Relaxed point defects in ThTiO4 (I41/amd)

Each is one defect in a periodic cell, named by the atoms that it adds and removes. Nearby atoms may have rearranged, and its site needn't be the most stable one. Unless it was free, the lattice is the bulk crystal's, which may come from another functional.

One O vacancy (O31Th8Ti8, charge +2), loosely relaxed in r2SCAN:
47
Lattice="0 7.3195 -6.6779 7.3195 0 -6.6779 -7.3195 0 -6.6779" pbc="T T T"
O -1.305 5.705 -17.157
O 1.304 5.683 -17.153
Ti -0.003 5.564 -15.886
O -3.671 6.832 -15.411
O 3.665 6.83 -15.412
O -0.004 4.186 -14.666
O -0.001 6.865 -14.645
Th -0.007 1.925 -14.345
Ti -3.645 5.484 -14.184
Ti 3.643 5.483 -14.184
O -5.008 5.449 -12.969
O 5.003 5.443 -12.967
O -2.3 5.489 -12.941
O 2.297 5.493 -12.941
Th -0.004 5.448 -12.498
O -0.003 2.922 -12.1
O -3.671 3.168 -11.283
O 3.655 3.17 -11.282
Ti -0.006 1.739 -10.77
Th -3.651 5.49 -10.845
Th 3.65 5.49 -10.841
O -1.321 5.507 -10.374
O 1.319 5.505 -10.375
O -1.322 1.875 -9.632
O 1.314 1.863 -9.635
Th -3.685 1.823 -9.172
Th 3.677 1.824 -9.175
Ti -0.001 5.565 -9.136
O -3.731 4.143 -8.739
O 3.732 4.143 -8.739
O 0 4.165 -7.956
O -0.004 6.86 -7.768
Th -0.005 1.816 -7.48
O -5.055 1.789 -7.052
O -2.334 1.832 -7.079
O 2.325 1.835 -7.084
O 5.045 1.783 -7.047
Th -0.001 5.335 -5.898
Ti -3.679 1.834 -5.839
Ti 3.667 1.833 -5.839
O 0 0.434 -5.428
O -0.005 3.132 -5.417
O -3.706 0.495 -4.607
O 3.698 0.495 -4.606
Ti -0.004 1.764 -4.216
O -1.332 1.808 -2.982
O 1.323 1.806 -2.982

One O vacancy (O31Th8Ti8, charge +1, atomic moments summing to 0.6 μB), loosely relaxed in r2SCAN:
47
Lattice="0 7.3195 -6.6779 7.3195 0 -6.6779 -7.3195 0 -6.6779" pbc="T T T"
O 1.324 5.548 -17.121
O -1.329 5.554 -17.123
Ti -0.003 5.547 -15.877
O -3.664 6.819 -15.412
O 3.656 6.818 -15.412
O -0.001 4.178 -14.675
O -0.005 6.851 -14.618
Th -0.005 1.914 -14.297
Ti -3.657 5.476 -14.183
Ti 3.653 5.476 -14.184
O -5.013 5.469 -12.963
O 5.008 5.466 -12.962
O -2.313 5.478 -12.947
O 2.309 5.482 -12.948
Th -0.003 5.473 -12.517
O -0.004 3.079 -12.174
O -3.653 3.158 -11.291
O 3.64 3.159 -11.291
Ti -0.003 1.895 -10.804
Th -3.655 5.476 -10.843
Th 3.652 5.476 -10.841
O -1.327 5.509 -10.378
O 1.323 5.505 -10.379
O -1.345 1.831 -9.622
O 1.339 1.831 -9.621
Th -3.663 1.813 -9.178
Th 3.658 1.814 -9.179
Ti -0.002 5.561 -9.14
O -3.692 4.133 -8.734
O 3.691 4.133 -8.733
O -0.002 4.181 -7.946
O -0.004 6.869 -7.814
Th -0.005 1.82 -7.512
O -5.035 1.782 -7.065
O -2.328 1.824 -7.065
O 2.32 1.826 -7.068
O 5.026 1.78 -7.065
Th -0.003 5.413 -5.857
Ti -3.677 1.815 -5.84
Ti 3.668 1.815 -5.841
O 0 0.471 -5.412
O -0.004 3.17 -5.43
O -3.67 0.474 -4.61
O 3.664 0.474 -4.611
Ti -0.004 1.816 -4.209
O -1.335 1.834 -2.975
O 1.328 1.832 -2.975

One Th vacancy (O32Th7Ti8, charge -4), loosely relaxed in r2SCAN:
47
Lattice="0 7.3195 -6.6779 7.3195 0 -6.6779 -7.3195 0 -6.6779" pbc="T T T"
Ti -0.001 5.491 -15.88
O -3.549 6.874 -15.412
O 3.544 6.875 -15.414
O 0.002 3.959 -14.957
O -0.002 7.03 -14.967
Ti -3.657 5.489 -14.208
Ti 3.66 5.49 -14.208
Th -0.003 1.897 -14.135
O -5.048 5.495 -13.021
O 5.049 5.494 -13.02
O -2.441 5.485 -12.945
O 2.444 5.486 -12.945
O 0.001 3.055 -12.099
O 0.005 0.447 -12.019
O -3.7 3.164 -11.307
O 3.695 3.164 -11.307
Th -3.6 5.488 -10.909
Th 3.601 5.487 -10.906
Ti 0 1.841 -10.835
O -5.963 5.487 -10.445
O 5.962 5.488 -10.446
O -1.534 5.497 -10.077
O 1.533 5.49 -10.083
O -1.383 1.948 -9.629
O 1.385 1.946 -9.628
Th -3.655 1.829 -9.186
Th 3.663 1.83 -9.187
Ti 0.001 5.492 -9.157
O -3.765 4.105 -8.735
O 3.768 4.104 -8.735
O 0.001 4.133 -7.917
O 0.001 6.851 -7.918
Th -0.004 1.77 -7.458
O -4.994 1.796 -7.062
O 4.993 1.79 -7.06
O -2.327 1.861 -7.06
O 2.325 1.864 -7.061
Ti -3.66 1.828 -5.843
Ti 3.66 1.828 -5.843
Th 0.001 5.49 -5.843
O 0.003 0.604 -5.422
O 0.001 3.214 -5.344
O -3.696 0.493 -4.628
O 3.695 0.492 -4.628
Ti 0.002 1.82 -4.159
O -1.382 1.72 -2.953
O 1.385 1.717 -2.95

One Th vacancy (O32Th7Ti8, charge -3, atomic moments summing to 0.9 μB), loosely relaxed in r2SCAN:
47
Lattice="0 7.3195 -6.6779 7.3195 0 -6.6779 -7.3195 0 -6.6779" pbc="T T T"
O -1.348 5.501 -17.119
O 1.347 5.474 -17.118
Ti -0.001 5.491 -15.87
O -3.56 6.867 -15.419
O 3.557 6.865 -15.424
O -0.02 3.965 -14.938
O 0.021 7.023 -14.948
Ti -3.663 5.489 -14.214
Ti 3.665 5.49 -14.215
Th -0.001 1.867 -14.127
O -5.049 5.507 -13.014
O 5.049 5.478 -13.013
O -2.448 5.486 -12.943
O 2.449 5.489 -12.943
O -0.003 3.052 -12.105
O 0.017 0.444 -12.023
O -3.703 3.166 -11.305
O 3.693 3.163 -11.301
Th -3.62 5.488 -10.91
Th 3.62 5.49 -10.907
Ti 0 1.839 -10.832
O -1.524 5.476 -10.103
O 1.526 5.509 -10.103
O -1.373 1.935 -9.62
O 1.374 1.932 -9.623
Th -3.658 1.829 -9.192
Th 3.66 1.829 -9.176
Ti 0.001 5.49 -9.17
O -3.753 4.113 -8.742
O 3.758 4.113 -8.745
O 0.012 4.141 -7.921
O -0.014 6.839 -7.922
Th 0.001 1.796 -7.453
O -4.993 1.797 -7.066
O 4.996 1.787 -7.062
O -2.326 1.86 -7.065
O 2.323 1.87 -7.062
Ti -3.659 1.829 -5.844
Ti 3.66 1.829 -5.844
Th 0.001 5.49 -5.844
O 0.004 0.609 -5.429
O -0.013 3.215 -5.347
O -3.692 0.496 -4.622
O 3.7 0.492 -4.625
Ti 0.002 1.822 -4.155
O -1.372 1.735 -2.944
O 1.372 1.729 -2.94

One Ti vacancy (O32Th8Ti7, charge -4), loosely relaxed in r2SCAN:
47
Lattice="0 7.3195 -6.6779 7.3195 0 -6.6779 -7.3195 0 -6.6779" pbc="T T T"
O -1.378 5.523 -17.108
O 1.377 5.522 -17.108
Ti -0.001 5.54 -15.918
O -3.674 6.818 -15.407
O 3.669 6.818 -15.407
O 0.002 4.144 -14.833
O -0.006 6.804 -14.618
Ti -3.66 5.491 -14.188
Ti 3.659 5.491 -14.188
Th -0.001 1.832 -13.99
O -4.987 5.482 -12.97
O -2.334 5.501 -12.969
O 2.333 5.507 -12.969
O 4.986 5.477 -12.969
Th -0.001 5.421 -12.561
O 0.002 0.345 -12.341
O -0.001 3.316 -12.339
O -3.631 3.21 -11.273
O 3.627 3.21 -11.274
Th -3.66 5.49 -10.848
Th 3.66 5.49 -10.847
O -1.378 5.457 -10.431
O 1.378 5.456 -10.429
O -1.482 1.833 -9.366
O 1.482 1.83 -9.365
Ti -0.001 5.44 -9.24
Th -3.59 1.83 -9.146
Th 3.591 1.831 -9.147
O -3.669 4.163 -8.728
O 3.674 4.163 -8.727
O -0.004 6.836 -8.155
O 0.004 4.176 -7.939
Th -0.001 1.831 -7.71
O -4.971 1.833 -7.085
O 4.971 1.824 -7.084
O -2.314 1.825 -6.87
O 2.313 1.832 -6.871
Th -0.001 5.557 -5.882
Ti -3.709 1.829 -5.784
Ti 3.708 1.83 -5.784
O 0.002 0.445 -5.356
O 0 3.215 -5.356
O 3.691 0.45 -4.595
O -3.693 0.45 -4.594
Ti 0 1.83 -4.171
O -1.384 1.833 -2.986
O 1.384 1.829 -2.985

One Ti vacancy (O32Th8Ti7, charge -3, atomic moments summing to 0.9 μB), loosely relaxed in r2SCAN:
47
Lattice="0 7.3195 -6.6779 7.3195 0 -6.6779 -7.3195 0 -6.6779" pbc="T T T"
O -1.367 5.525 -17.102
O 1.367 5.521 -17.102
Ti 0 5.54 -15.9
O -3.669 6.823 -15.41
O 3.667 6.821 -15.408
O 0.008 4.15 -14.787
O -0.014 6.805 -14.599
Ti -3.66 5.491 -14.189
Ti 3.659 5.491 -14.187
Th -0.001 1.831 -14.064
O -4.99 5.486 -12.967
O -2.331 5.498 -12.967
O 2.328 5.5 -12.966
O 4.99 5.483 -12.966
Th -0.004 5.423 -12.545
O 0.032 0.391 -12.3
O -0.032 3.27 -12.303
O -3.629 3.201 -11.278
O 3.622 3.2 -11.279
Th -3.66 5.49 -10.848
Th 3.66 5.49 -10.846
O -1.368 5.457 -10.425
O 1.366 5.452 -10.424
O 1.444 1.799 -9.393
O -1.445 1.864 -9.398
Th -3.588 1.833 -9.16
Th 3.59 1.828 -9.162
Ti -0.002 5.437 -9.222
O -3.667 4.16 -8.729
O 3.669 4.158 -8.73
O -0.01 6.827 -8.109
O 0.011 4.174 -7.919
Th 0 1.83 -7.651
O -4.977 1.841 -7.106
O 4.976 1.816 -7.104
O -2.325 1.82 -6.911
O 2.323 1.839 -6.91
Th 0.002 5.56 -5.868
Ti -3.715 1.829 -5.801
Ti 3.714 1.831 -5.8
O 0.003 0.45 -5.363
O -0.001 3.214 -5.364
O -3.693 0.46 -4.6
O 3.695 0.46 -4.601
Ti 0.001 1.832 -4.174
O -1.379 1.832 -2.984
O 1.381 1.83 -2.984

One interstitial O atom (O33Th8Ti8, charge -2), loosely relaxed in r2SCAN:
49
Lattice="0 7.3195 -6.6779 7.3195 0 -6.6779 -7.3195 0 -6.6779" pbc="T T T"
O -1.338 5.464 -17.077
O 1.329 5.568 -17.105
Ti -0.007 5.508 -15.86
O -3.79 6.852 -15.511
O 3.582 6.871 -15.316
O 0.049 4.175 -14.625
O -0.058 6.844 -14.627
Ti 3.644 5.491 -14.16
Th 0.036 1.863 -14.146
Ti -3.844 5.625 -14.069
O -2.353 5.385 -12.993
O 2.278 5.494 -12.937
O 5.016 5.475 -12.949
O -4.417 7.06 -12.792
Th -0.044 5.487 -12.525
O -0.029 0.5 -12.052
O -0.029 3.188 -12.041
O 3.491 3.06 -11.307
O -3.635 3.194 -11.209
Th -3.677 5.641 -10.893
Ti -0.021 1.832 -10.821
Th 3.634 5.43 -10.807
O 1.289 5.436 -10.407
O -1.369 5.531 -10.416
O -1.352 1.818 -9.586
O 1.32 1.791 -9.6
O 6.034 1.99 -9.477
Th -3.694 1.856 -9.158
Ti -0.045 5.486 -9.182
Th 3.682 1.934 -9.14
O -3.645 4.196 -8.751
O 3.658 4.246 -8.762
O -0.155 4.122 -7.997
O 0.04 6.83 -7.948
Th -0.024 1.832 -7.477
O -5.022 2.055 -7.139
O -2.359 1.719 -7.021
O 2.271 1.813 -7.02
O 5.004 1.888 -7.002
O 2.164 4.767 -6.422
Th 0.051 5.484 -5.865
Ti -3.726 1.533 -5.821
Ti 3.636 1.887 -5.795
O -0.045 0.478 -5.371
O -0.106 3.167 -5.379
O 3.659 0.492 -4.643
O -3.128 0.6 -4.251
Ti -0.075 1.836 -4.147
O 1.323 1.824 -3.004

One interstitial O atom (O33Th8Ti8, charge -1, atomic moments summing to 0.9 μB), loosely relaxed in r2SCAN:
49
Lattice="0 7.3195 -6.6779 7.3195 0 -6.6779 -7.3195 0 -6.6779" pbc="T T T"
O -1.356 5.472 -17.074
O 1.318 5.532 -17.099
Ti -0.014 5.499 -15.854
O -3.737 6.853 -15.449
O 3.593 6.858 -15.353
O 0.034 4.163 -14.624
O -0.054 6.839 -14.625
Th -0.001 1.853 -14.165
Ti 3.633 5.494 -14.166
Ti -3.736 5.557 -14.12
O -5.147 4.957 -13.111
O -2.32 5.345 -12.982
O 2.283 5.5 -12.939
O 4.984 5.487 -12.938
O -4.338 7.057 -12.621
Th -0.027 5.485 -12.512
O -0.029 0.493 -12.061
O -0.026 3.176 -12.05
O 3.534 3.112 -11.308
O -3.667 3.18 -11.235
Th -3.68 5.546 -10.858
Ti -0.02 1.827 -10.828
Th 3.626 5.469 -10.819
O 1.303 5.449 -10.391
O -1.366 5.516 -10.401
O -1.356 1.816 -9.595
O 1.331 1.796 -9.614
O 6.001 1.94 -9.519
Th -3.696 1.855 -9.169
Ti -0.039 5.486 -9.167
Th 3.67 1.897 -9.137
O -3.665 4.18 -8.74
O 3.681 4.217 -8.75
O -0.142 4.122 -7.976
O 0.01 6.832 -7.937
Th -0.03 1.832 -7.485
O -5.034 2.013 -7.125
O -2.371 1.815 -7.037
O 2.277 1.842 -7.042
O 4.982 1.857 -7.021
Ti -3.726 1.691 -5.836
Ti 3.623 1.86 -5.808
Th -0.016 5.48 -5.85
O -0.043 0.482 -5.385
O -0.078 3.169 -5.383
O 3.636 0.487 -4.624
O -3.181 0.587 -4.358
Ti -0.061 1.83 -4.156
O 1.316 1.816 -2.984

One interstitial Th atom (O32Th9Ti8, charge +4), loosely relaxed in r2SCAN:
49
Lattice="0 7.3195 -6.6779 7.3195 0 -6.6779 -7.3195 0 -6.6779" pbc="T T T"
Th 1.687 7.224 -17.085
Ti -0.249 5.155 -15.888
O 3.413 6.851 -15.552
O -3.689 6.869 -15.382
O 0.188 6.78 -15.133
O -0.227 4.011 -14.536
Ti 3.602 5.509 -14.273
Th 0.013 1.74 -14.173
Ti -3.788 5.628 -14.094
O 4.949 5.586 -13.078
O 2.302 5.381 -13.03
O -2.324 5.516 -13.006
O -5.038 5.721 -12.69
Th 0.059 5.488 -12.575
O -0.304 3.269 -12.16
O -0.031 0.525 -11.829
O -3.648 3.033 -11.344
O 3.744 3.215 -11.196
Ti -0.364 2.086 -10.863
Th -3.312 5.141 -10.927
Th 3.607 5.52 -10.87
O 5.883 5.313 -10.563
O 1.351 5.463 -10.468
O -1.214 5.485 -10.436
O -6.119 5.03 -10.326
O 1.169 1.991 -9.802
O -1.509 1.978 -9.51
Ti 0.1 5.473 -9.175
Th -3.773 1.798 -9.131
Th 3.857 2.097 -9.083
O -3.564 4.146 -8.793
O 3.553 4.258 -8.619
O 0.042 4.094 -7.981
O 0.059 6.755 -7.887
Th -0.066 1.791 -7.521
O 2.299 1.792 -7.198
O 4.985 1.71 -7.051
O -2.328 1.827 -7.037
O -5.032 1.886 -6.96
Th -0.165 5.272 -5.958
Ti 3.572 1.688 -5.892
Ti -3.621 1.921 -5.808
O 0.014 0.437 -5.514
O -0.034 3.054 -5.454
O 3.549 0.439 -4.604
O -3.636 0.529 -4.601
Ti 0.002 1.729 -4.207
O -1.301 1.789 -2.93
O 1.285 1.759 -2.926

One interstitial Th atom (O32Th9Ti8, charge +3, atomic moments summing to 0.9 μB), loosely relaxed in r2SCAN:
49
Lattice="0 7.3195 -6.6779 7.3195 0 -6.6779 -7.3195 0 -6.6779" pbc="T T T"
Th 1.584 7.279 -17.18
Ti -0.21 5.148 -15.91
O 3.354 6.871 -15.578
O -3.697 6.876 -15.383
O 0.192 6.768 -15.131
O -0.264 4.011 -14.557
Ti 3.566 5.555 -14.279
Th 0.008 1.725 -14.162
Ti -3.796 5.627 -14.102
O 4.918 5.631 -13.085
O 2.283 5.414 -13.027
O -2.352 5.51 -12.993
O -5.063 5.721 -12.727
Th 0.034 5.445 -12.578
O -0.09 3.227 -12.193
O -0.11 0.455 -12.006
O -3.588 3.065 -11.304
O 3.75 3.235 -11.198
Th -3.39 5.209 -10.899
Th 3.605 5.53 -10.869
Ti -0.315 2.049 -10.844
O 5.891 5.33 -10.561
O -1.246 5.424 -10.454
O 1.349 5.443 -10.475
O -6.076 5.034 -10.332
O 1.282 2.03 -9.67
O -1.474 1.856 -9.471
Ti 0.08 5.424 -9.203
Th -3.737 1.815 -9.115
Th 3.807 2.078 -9.075
O -3.567 4.17 -8.766
O 3.538 4.262 -8.623
O 0.004 4.08 -7.973
O 0.045 6.732 -7.959
Th -0.032 1.776 -7.508
O 4.988 1.728 -7.055
O 2.316 1.813 -7.104
O -2.309 1.841 -7.018
O -5.011 1.872 -6.955
Th -0.194 5.294 -5.973
Ti 3.621 1.717 -5.852
Ti -3.607 1.939 -5.802
O 0.008 0.416 -5.49
O -0.04 3.058 -5.435
O -3.663 0.544 -4.602
O 3.57 0.454 -4.576
Ti 0.004 1.725 -4.194
O -1.321 1.777 -2.945
O 1.305 1.773 -2.928

One interstitial Ti atom (O32Th8Ti9, charge +4), loosely relaxed in r2SCAN:
49
Lattice="0 7.3195 -6.6779 7.3195 0 -6.6779 -7.3195 0 -6.6779" pbc="T T T"
O 1.44 6.016 -17.193
O -1.268 5.461 -17.136
Ti 0.068 5.582 -15.917
O 3.735 6.833 -15.45
O -3.554 6.872 -15.39
O 0.154 4.199 -14.754
O -0.103 6.866 -14.67
Th -0.059 1.884 -14.265
Ti 3.586 5.523 -14.2
Ti -3.719 5.59 -14.137
O 4.914 5.427 -12.957
O 2.287 5.575 -12.951
O -2.383 5.467 -12.92
O -5.095 6.019 -12.865
Th 0.007 5.525 -12.576
O -0.162 3.221 -12.197
O -0.038 0.497 -12.083
Ti 1.832 0.221 -11.691
O -3.743 3.142 -11.306
O 3.816 3.226 -11.183
Ti -0.191 1.974 -10.925
Th 3.662 5.534 -10.803
Th -3.437 5.335 -10.745
O -1.246 5.424 -10.42
O 1.381 5.561 -10.431
O 1.449 1.562 -10.201
O -1.338 1.991 -9.563
Th -3.648 1.81 -9.23
Ti 0.084 5.516 -9.179
Th 3.715 1.889 -9.116
O -3.765 4.128 -8.722
O 3.518 4.206 -8.621
O 0.114 4.122 -7.978
O -0.068 6.829 -7.932
Th -0.013 1.806 -7.476
O 2.304 1.771 -7.169
O 4.977 1.848 -7.065
O -2.323 1.983 -7.139
O -5.112 1.562 -6.498
Th -0.214 5.329 -5.958
Ti 3.608 1.803 -5.87
Ti -3.472 1.98 -5.779
O -0.062 0.507 -5.42
O 0.075 3.133 -5.399
O -3.621 0.504 -4.619
O 3.731 0.513 -4.603
Ti 0.051 1.798 -4.153
O -1.32 1.846 -2.961
O 1.355 1.767 -2.855

One interstitial Ti atom (O32Th8Ti9, charge +3, atomic moments summing to 0.9 μB), loosely relaxed in r2SCAN:
49
Lattice="0 7.3195 -6.6779 7.3195 0 -6.6779 -7.3195 0 -6.6779" pbc="T T T"
O 1.397 5.921 -17.191
O -1.299 5.44 -17.111
Ti 0.061 5.577 -15.912
O 3.709 6.844 -15.432
O -3.556 6.874 -15.4
O 0.155 4.197 -14.734
O -0.084 6.874 -14.659
Th -0.058 1.89 -14.25
Ti 3.6 5.518 -14.193
Ti -3.702 5.579 -14.147
O 4.933 5.44 -12.955
O -2.357 5.442 -12.938
O 2.296 5.559 -12.945
O -5.057 5.956 -12.892
Th 0.002 5.525 -12.566
O -0.144 3.219 -12.187
O -0.124 0.487 -12.081
Ti 1.857 0.274 -11.735
O -3.737 3.154 -11.306
O 3.794 3.224 -11.186
Ti -0.197 1.944 -10.934
Th -3.495 5.388 -10.77
Th 3.658 5.532 -10.804
O -1.272 5.437 -10.41
O 1.367 5.552 -10.423
O 1.455 1.552 -10.21
O -1.339 1.978 -9.557
O -5.963 1.786 -9.541
Th -3.644 1.822 -9.219
Ti 0.062 5.516 -9.173
Th 3.711 1.885 -9.128
O -3.753 4.134 -8.721
O 3.519 4.196 -8.639
O 0.1 4.133 -7.964
O -0.056 6.844 -7.938
Th -0.02 1.82 -7.476
O 2.298 1.789 -7.166
O 4.969 1.861 -7.069
O -2.316 1.966 -7.139
O -5.103 1.567 -6.566
Ti 3.604 1.82 -5.868
Th -0.165 5.379 -5.913
Ti -3.469 1.953 -5.766
O -0.048 0.514 -5.411
O 0.064 3.146 -5.393
O -3.505 0.475 -4.622
O 3.713 0.52 -4.608
Ti 0.047 1.813 -4.151
O -1.317 1.863 -2.951

O in place of one Th atom (O33Th7Ti8, charge +2), loosely relaxed in r2SCAN:
48
Lattice="0 7.3195 -6.6779 7.3195 0 -6.6779 -7.3195 0 -6.6779" pbc="T T T"
O -1.366 5.538 -17.13
O 1.279 5.54 -17.036
Ti -0.102 5.386 -15.874
O -3.691 6.874 -15.445
O 3.556 6.862 -15.427
O -0.176 3.803 -15.172
O -0.661 6.676 -14.426
Ti -3.69 5.559 -14.28
Ti 3.643 5.515 -14.184
Th 0.033 1.757 -14.147
O -0.829 6.04 -13.197
O -2.088 5.589 -13.074
O 2.369 5.521 -12.952
O 5.014 5.492 -12.976
O -4.914 5.507 -12.936
O 0.033 0.447 -12.053
O -0.016 3.029 -12.121
O -3.579 3.234 -11.307
O 3.671 3.177 -11.254
Th 3.585 5.526 -10.945
Ti 0.017 1.798 -10.806
Th -3.71 5.519 -10.774
O -1.482 5.437 -10.295
O 1.52 5.314 -10.071
O 1.349 1.753 -9.552
O -1.301 1.769 -9.548
Th 3.672 1.849 -9.185
Th -3.622 1.879 -9.188
Ti -0.028 5.467 -9.23
O -3.749 4.168 -8.742
O 3.793 4.185 -8.702
O -0.038 4.164 -7.915
O -0.012 6.789 -7.924
Th 0.035 1.919 -7.439
O -4.96 1.817 -7.078
O 5.014 1.794 -7.098
O 2.338 1.927 -7.053
O -2.277 1.854 -7.037
Ti -3.637 1.854 -5.826
Ti 3.7 1.873 -5.839
Th 0.004 5.484 -5.849
O 0.209 0.601 -5.427
O -0.055 3.22 -5.375
O -3.614 0.482 -4.633
O 3.71 0.539 -4.609
Ti 0.021 1.84 -4.134
O -1.347 1.569 -2.981
O 1.392 1.755 -2.949

O in place of one Th atom (O33Th7Ti8, charge -2), loosely relaxed in r2SCAN:
48
Lattice="0 7.3195 -6.6779 7.3195 0 -6.6779 -7.3195 0 -6.6779" pbc="T T T"
O -1.366 5.612 -17.138
O 1.302 5.335 -16.984
Ti -0.093 5.609 -15.846
O 3.557 6.812 -15.444
O -3.377 6.86 -15.351
O 0.143 7.198 -15.17
O -0.618 4.234 -14.556
Ti -4.02 5.439 -14.511
Ti 3.654 5.468 -14.204
Th 0.003 1.827 -14.053
O -1.107 5.275 -13.561
O -2.495 5.124 -13.233
O 2.406 5.436 -12.956
O 5.027 5.486 -12.995
O -4.987 5.492 -12.934
O 0.031 3.039 -12.104
O 0.085 0.45 -12.006
O 3.71 3.12 -11.353
O -3.654 3.145 -11.286
Th 3.617 5.445 -10.994
Ti 0.042 1.853 -10.799
Th -3.595 5.436 -10.837
O -1.431 5.499 -10.21
O -1.358 1.999 -9.622
O 1.433 2.078 -9.634
O 1.788 5.585 -9.559
O -5.965 1.909 -9.532
Th -3.624 1.817 -9.182
Th 3.689 1.78 -9.196
Ti 0.01 5.523 -9.12
O 3.817 4.063 -8.868
O -3.712 4.104 -8.749
O -0.032 4.192 -7.876
O -0.093 6.864 -7.879
Th 0.022 1.85 -7.426
O -4.977 1.727 -7.059
O -2.3 1.847 -7.069
O 2.355 1.926 -7.071
O 5.013 1.69 -7.034
Ti -3.629 1.756 -5.85
Ti 3.667 1.807 -5.833
Th 0.003 5.507 -5.799
O 0.072 0.643 -5.404
O -0.03 3.253 -5.328
O -3.601 0.412 -4.622
O 3.611 0.468 -4.602
Ti 0.027 1.869 -4.138
O -1.328 1.831 -2.897

O in place of one Th atom (O33Th7Ti8, charge -4), loosely relaxed in r2SCAN:
48
Lattice="0 7.3195 -6.6779 7.3195 0 -6.6779 -7.3195 0 -6.6779" pbc="T T T"
O -1.3 5.486 -17.13
Ti 0.067 5.493 -15.904
O -3.523 6.85 -15.453
O 3.596 6.871 -15.409
O 0.057 3.973 -14.962
O 0.064 7.033 -14.997
Ti -3.58 5.489 -14.224
Ti 3.7 5.489 -14.208
Th 0.008 1.908 -14.119
O -4.962 5.502 -13.07
O 2.479 5.494 -12.951
O 5.091 5.48 -13.02
O -2.324 4.725 -12.935
O -2.304 6.221 -12.935
O 0.05 3.043 -12.08
O 0.017 0.434 -12.016
O 3.71 3.164 -11.316
O -3.765 3.139 -11.248
Th -3.543 5.488 -10.895
Th 3.638 5.489 -10.915
Ti 0.016 1.824 -10.823
O -5.899 5.479 -10.482
O -1.488 5.487 -10.09
O 1.558 5.502 -10.105
O -1.374 1.947 -9.619
O 1.389 1.957 -9.611
Th -3.655 1.823 -9.175
Th 3.664 1.831 -9.178
Ti 0.045 5.494 -9.161
O 3.781 4.128 -8.78
O -3.727 4.108 -8.736
O 0.047 4.135 -7.918
O 0.033 6.852 -7.919
Th 0.004 1.763 -7.445
O -4.985 1.787 -7.058
O 2.332 1.87 -7.057
O -2.32 1.836 -7.042
O 5.001 1.822 -7.042
Th 0.041 5.493 -5.854
Ti -3.661 1.809 -5.826
Ti 3.658 1.844 -5.828
O 0.04 0.617 -5.408
O 0.017 3.225 -5.344
O -3.751 0.513 -4.569
O 3.72 0.492 -4.636
Ti 0.016 1.836 -4.15
O -1.372 1.733 -2.943
O 1.386 1.714 -2.933

O in place of one Th atom (O33Th7Ti8, charge -6), loosely relaxed in r2SCAN:
48
Lattice="0 7.3195 -6.6779 7.3195 0 -6.6779 -7.3195 0 -6.6779" pbc="T T T"
O 1.295 5.485 -17.163
Ti -0.107 5.485 -15.993
O 3.468 6.918 -15.489
O -3.273 6.995 -15.327
O -0.027 3.915 -15.08
O -0.036 7.057 -15.086
Ti -3.733 5.489 -14.314
Ti 3.692 5.493 -14.336
Th -0.046 1.856 -14.237
O 5.071 5.481 -13.182
O 2.442 5.511 -13.1
O -5.051 5.49 -12.939
O -2.511 5.505 -12.945
O -0.077 3.016 -12.21
O 0.022 0.429 -12.087
O -3.67 3.121 -11.377
O 3.526 3.219 -11.334
Th -3.601 5.494 -10.995
O 0.895 5.493 -10.952
Ti -0.023 1.828 -10.926
Th 3.125 5.493 -10.873
O 5.897 5.484 -10.566
O -1.665 5.479 -9.894
O -1.409 1.942 -9.726
O 1.359 1.997 -9.72
Ti 0.1 5.482 -9.306
Th -3.669 1.817 -9.222
Th 3.651 1.854 -9.225
O 2.068 5.468 -8.887
O -3.865 4.065 -8.801
O 4.07 3.978 -8.622
O -0.05 4.081 -8.018
O -0.046 6.885 -8.024
Th -0.048 1.793 -7.56
O 4.965 1.63 -7.078
O -5.033 1.775 -7.117
O 2.288 1.885 -7.118
O -2.358 2.019 -7.075
Ti 3.613 1.777 -5.892
Ti -3.712 1.891 -5.888
Th -0.033 5.485 -5.948
O -0.077 0.633 -5.536
O 0.021 3.222 -5.409
O -3.674 0.546 -4.697
O 3.533 0.452 -4.659
Ti -0.023 1.821 -4.252
O -1.409 1.714 -3.05
O 1.36 1.651 -3.045

O in place of one Th atom (O33Th7Ti8, charge +1, atomic moments summing to 2.5 μB), loosely relaxed in r2SCAN:
48
Lattice="0 7.3195 -6.6779 7.3195 0 -6.6779 -7.3195 0 -6.6779" pbc="T T T"
O -1.362 5.502 -17.122
O 1.291 5.587 -17.061
Ti -0.081 5.424 -15.878
O -3.785 6.833 -15.464
O 3.595 6.841 -15.415
O -0.113 3.917 -15.047
O -0.68 6.672 -14.412
Ti -3.68 5.521 -14.293
Th 0.049 1.793 -14.235
Ti 3.657 5.491 -14.167
O -0.837 6.024 -13.178
O -4.889 5.471 -12.956
O 5.05 5.484 -12.983
O -2.091 5.576 -13.043
O 2.397 5.508 -12.938
O -0.012 0.528 -12.057
O -0.013 3.082 -12.085
O -3.589 3.213 -11.3
O 3.675 3.151 -11.261
Th 3.636 5.506 -10.983
Th -3.738 5.503 -10.755
Ti 0.034 1.774 -10.746
O 1.375 5.323 -10.285
O -1.486 5.452 -10.243
O -1.296 1.728 -9.533
O 1.363 1.677 -9.538
Th 3.722 1.806 -9.172
Th -3.647 1.862 -9.178
Ti -0.064 5.48 -9.177
O 3.659 4.171 -8.754
O -3.737 4.148 -8.744
O -0.01 4.152 -7.927
O 0.038 6.808 -7.92
Th 0.041 1.9 -7.38
O -4.975 1.812 -7.081
O 5.044 1.846 -7.096
O -2.292 1.853 -7.05
O 2.364 1.906 -7.062
Ti -3.645 1.831 -5.841
Ti 3.717 1.861 -5.847
Th 0.004 5.511 -5.847
O 0.11 0.647 -5.451
O 0.006 3.256 -5.371
O -3.636 0.458 -4.641
O 3.738 0.524 -4.614
Ti 0.033 1.856 -4.161
O -1.326 1.65 -2.958
O 1.397 1.77 -2.946
